Relaxed crystal structures

LiBiTeO6 (P42nm), relaxed in r2SCAN+rVV10:
{"group": "P4_2nm", "cell": {"a": 4.733, "c": 9.285}, "sites": [["Li", "2a", 0, 0, 0], ["Bi", "2a", 0, 0, 0.3309], ["Te", "2a", 0, 0, 0.6687], ["O", "4c", 0.3078, 0.3078, 0.0127], ["O", "4c", 0.3132, 0.3132, 0.3254], ["O", "4c", 0.2894, 0.2894, 0.6652]]}

BaBi2Te2O12 (P-3), relaxed in r2SCAN+rVV10:
{"group": "P-3", "cell": {"a": 5.395, "c": 10.42}, "sites": [["Ba", "1a", 0, 0, 0], ["Bi", "2d", "1/3", "2/3", 0.2872], ["Te", "2d", "1/3", "2/3", 0.7305], ["O", "6g", 0.4017, 0.0149, 0.1613], ["O", "6g", 0.654, 0.0333, 0.3755]]}

BiAlSnO6 (P42nm), relaxed in r2SCAN+rVV10:
{"group": "P4_2nm", "cell": {"a": 4.676, "c": 9.373}, "sites": [["Al", "2a", 0, 0, 0], ["Bi", "2a", 0, 0, 0.3334], ["Sn", "2a", 0, 0, 0.6666], ["O", "4c", 0.2919, 0.2919, 0.0027], ["O", "4c", 0.3155, 0.3155, 0.3424], ["O", "4c", 0.3099, 0.3099, 0.6549]]}

BiCdSbO6 (P42nm), relaxed in r2SCAN+rVV10:
{"group": "P4_2nm", "cell": {"a": 4.878, "c": 9.799}, "sites": [["Cd", "2a", 0, 0, 0], ["Bi", "2a", 0, 0, 0.3318], ["Sb", "2a", 0, 0, 0.6669], ["O", "4c", 0.3183, 0.3183, 0.0072], ["O", "4c", 0.304, 0.304, 0.3162], ["O", "4c", 0.2888, 0.2888, 0.6757]]}

BiMgSbO6 (P-421m), relaxed in r2SCAN+rVV10:
{"group": "P-42_1m", "cell": {"a": 4.725, "c": 9.538}, "sites": [["Mg", "2c", 0, 0.5, 0.2434], ["Bi", "2c", 0, 0.5, 0.5893], ["Sb", "2c", 0, 0.5, 0.9228], ["O", "4e", 0.3063, 0.8063, 0.2363], ["O", "4e", 0.3091, 0.8091, 0.5863], ["O", "4e", 0.3009, 0.8009, 0.9236]]}
